Relaxed point defects in Ca2Zr3Ge4 (P41212)

Each is one defect in a periodic cell, named by the atoms that it adds and removes. Nearby atoms may have rearranged, and its site needn't be the most stable one. Unless it was free, the lattice is the bulk crystal's, which may come from another functional.

One Ca vacancy (Ca15Ge32Zr24), relaxed in PBEsol:
71
Lattice="7.4185 7.4185 0 -7.4185 7.4185 0 0 0 13.6603" pbc="T T T"
Ca 3.766 6.265 0.415
Ca -3.652 6.259 0.454
Ge 1.524 4.059 0.905
Ge -1.471 8.445 0.908
Ge 5.942 8.45 0.893
Ge 1.535 11.459 0.921
Zr 0.025 6.32 1.713
Zr -3.732 10.032 1.677
Zr 3.693 10.02 1.67
Zr 0.021 13.736 1.735
Ge -2.235 4.726 2.516
Ge -5.238 7.756 2.5
Ge 2.185 7.752 2.478
Ge -2.24 12.157 2.506
Ca -0.052 2.549 2.96
Ca -0.053 9.973 2.962
Zr 2.416 5.008 3.402
Zr 2.408 12.423 3.417
Ca -2.546 7.473 3.869
Ca 4.863 7.477 3.864
Ge -0.345 5.236 4.317
Ge -4.73 9.653 4.32
Ge 2.683 9.656 4.319
Ge -0.338 12.659 4.336
Zr -6.321 7.403 5.098
Zr 1.092 7.401 5.067
Zr -2.611 3.719 5.161
Zr -2.601 11.142 5.15
Ge -1.035 1.465 5.941
Ge -4.052 5.887 5.919
Ge 3.366 5.883 5.901
Ge -1.022 8.887 5.946
Ca 1.152 3.64 6.375
Ca 1.146 11.066 6.388
Zr -1.301 6.115 6.83
Zr 6.094 6.117 6.842
Ca -3.76 8.575 7.286
Ca 3.636 8.555 7.311
Ge 1.454 6.381 7.645
Ge -5.945 6.399 7.731
Ge -1.52 3.372 7.767
Ge -1.542 10.79 7.753
Zr -3.695 4.795 8.509
Zr 3.702 4.849 8.538
Zr -0.036 1.091 8.586
Zr 0.023 8.491 8.6
Ge 2.229 2.689 9.336
Ge -2.168 7.071 9.332
Ge 5.256 7.038 9.364
Ge 2.201 10.13 9.368
Ca 0.122 4.926 9.818
Ca 0.055 12.283 9.801
Zr -2.408 9.829 10.244
Zr 4.988 9.817 10.255
Ca -4.862 7.362 10.694
Ge -2.668 5.168 11.14
Ge 0.329 2.192 11.16
Ge 4.724 5.2 11.156
Ge 0.334 9.597 11.175
Zr -1.121 7.43 11.939
Zr 6.32 7.438 11.924
Zr 2.607 3.684 11.988
Zr 2.606 11.109 11.984
Ge 1.077 5.982 12.687
Ge 4.05 8.933 12.711
Ge -3.368 8.95 12.741
Ge 1.029 13.371 12.756
Ca -1.142 3.776 13.203
Ca -1.155 11.196 13.207
Zr 1.318 8.697 13.621
Zr -6.115 8.719 13.658

One Zr vacancy (Ca16Ge32Zr23), relaxed in PBEsol:
71
Lattice="7.4185 7.4185 0 -7.4185 7.4185 0 0 0 13.6603" pbc="T T T"
Zr 1.299 8.717 0
Ca -3.724 6.333 0.444
Ca 3.76 6.257 0.451
Ge 1.616 4.194 0.914
Ge -1.483 8.445 0.917
Ge 5.814 8.371 0.943
Ge 1.518 11.466 0.909
Zr -3.788 10.022 1.629
Zr 0.021 6.32 1.736
Zr 3.681 10.033 1.689
Zr 0.031 13.781 1.661
Ge -2.244 4.745 2.483
Ge 2.172 7.766 2.511
Ge -2.23 12.133 2.502
Ge -5.228 7.765 2.56
Ca -0.024 2.544 2.87
Ca -0.056 9.975 2.964
Zr -5.015 5.023 3.401
Zr 2.406 5.01 3.428
Ca -2.551 7.476 3.857
Ca 4.872 7.463 3.862
Ge -0.336 5.23 4.329
Ge 2.688 9.65 4.321
Ge -4.731 9.655 4.314
Ge -0.335 12.669 4.3
Zr -2.6 3.724 5.135
Zr -6.327 7.403 5.106
Zr 1.096 7.395 5.107
Zr -2.605 11.148 5.142
Ge -1.03 1.477 5.921
Ge -4.047 5.882 5.915
Ge 3.378 5.891 5.923
Ge -1.022 8.893 5.92
Ca 1.152 3.65 6.381
Ca 1.157 11.077 6.371
Zr -1.305 6.113 6.83
Zr 6.119 6.119 6.83
Ca -3.769 8.57 7.279
Ca 3.658 8.576 7.289
Ge -1.537 3.371 7.746
Ge -5.942 6.389 7.739
Ge 1.474 6.396 7.74
Ge -1.528 10.797 7.737
Zr -3.694 4.818 8.525
Zr 3.73 4.813 8.518
Zr -0.016 1.092 8.554
Zr -0.023 8.514 8.553
Ge 2.237 2.687 9.346
Ge -2.189 7.083 9.332
Ge 2.231 10.107 9.339
Ge 5.251 7.084 9.361
Ca 0.058 4.868 9.803
Ca 0.045 12.29 9.799
Zr -2.409 9.824 10.232
Zr -2.396 2.404 10.259
Ca 2.556 7.363 10.696
Ca -4.875 7.394 10.79
Ge 0.346 2.19 11.1
Ge 0.348 9.591 11.149
Ge -2.674 5.175 11.177
Ge 4.715 5.188 11.158
Zr -1.099 7.439 11.924
Zr 2.604 3.63 12.032
Zr 6.362 7.449 12
Zr 2.614 11.1 11.971
Ge 1.026 5.936 12.743
Ge -3.224 9.035 12.746
Ge 0.953 13.233 12.717
Ge 4.047 8.936 12.751
Ca -1.086 3.695 13.216
Ca -1.162 11.179 13.209

One Ge vacancy (Ca16Ge31Zr24), relaxed in PBEsol:
71
Lattice="7.4185 7.4185 0 -7.4185 7.4185 0 0 0 13.6603" pbc="T T T"
Zr 1.28 1.292 0.016
Ca -3.673 6.25 0.444
Ca 3.754 6.255 0.442
Ge 1.516 4.029 0.938
Ge -1.488 8.439 0.924
Ge 5.941 8.425 0.916
Ge 1.513 11.443 0.919
Zr 0.022 6.311 1.719
Zr -3.789 9.965 1.722
Zr 3.685 10.018 1.681
Zr 0.005 13.699 1.724
Ge -2.227 4.721 2.496
Ge -5.263 7.731 2.505
Ge 2.187 7.757 2.491
Ge -2.282 12.117 2.517
Ca -0.033 2.543 2.967
Ca -0.055 9.968 2.975
Zr -5 5.001 3.413
Zr 2.412 5.072 3.399
Ca -2.557 7.458 3.838
Ca 4.872 7.47 3.858
Ge -0.303 5.228 4.334
Ge 2.697 9.661 4.33
Ge -0.33 12.646 4.342
Zr -2.577 3.734 5.138
Zr -6.298 7.358 5.07
Zr 1.104 7.417 5.104
Zr -2.579 11.196 5.174
Ge -0.984 1.47 5.898
Ge -4.026 5.9 5.908
Ge 3.364 5.883 5.917
Ge -1.052 8.903 5.892
Ca 1.193 3.655 6.371
Ca 1.165 11.074 6.387
Zr -1.287 6.126 6.825
Zr -1.273 13.547 6.82
Ca -3.746 8.562 7.335
Ca 3.674 8.59 7.268
Ge -1.503 3.387 7.737
Ge -5.936 6.399 7.731
Ge 1.475 6.408 7.735
Ge -1.534 10.802 7.755
Zr -3.68 4.816 8.51
Zr 3.731 4.821 8.509
Zr -0.007 1.11 8.555
Zr -0.024 8.536 8.558
Ge -2.17 7.085 9.339
Ge 5.238 7.098 9.321
Ge 2.237 10.112 9.33
Ge 2.233 2.693 9.354
Ca 0.059 4.872 9.799
Ca 0.051 12.297 9.8
Zr -2.411 2.417 10.236
Zr -2.414 9.842 10.259
Ca -4.868 7.368 10.702
Ca 2.55 7.372 10.687
Ge 0.332 2.178 11.166
Ge -2.689 5.183 11.15
Ge 4.719 5.184 11.155
Ge 0.324 9.608 11.16
Zr -1.115 7.444 11.937
Zr 6.3 7.438 11.925
Zr 2.591 3.693 11.99
Zr 2.598 11.109 11.977
Ge 1.014 5.951 12.741
Ge 4.037 8.948 12.74
Ge 1.004 13.356 12.742
Ge -3.387 8.956 12.767
Ca -1.165 3.758 13.216
Ca -1.182 11.173 13.222
Zr 1.286 8.719 13.657
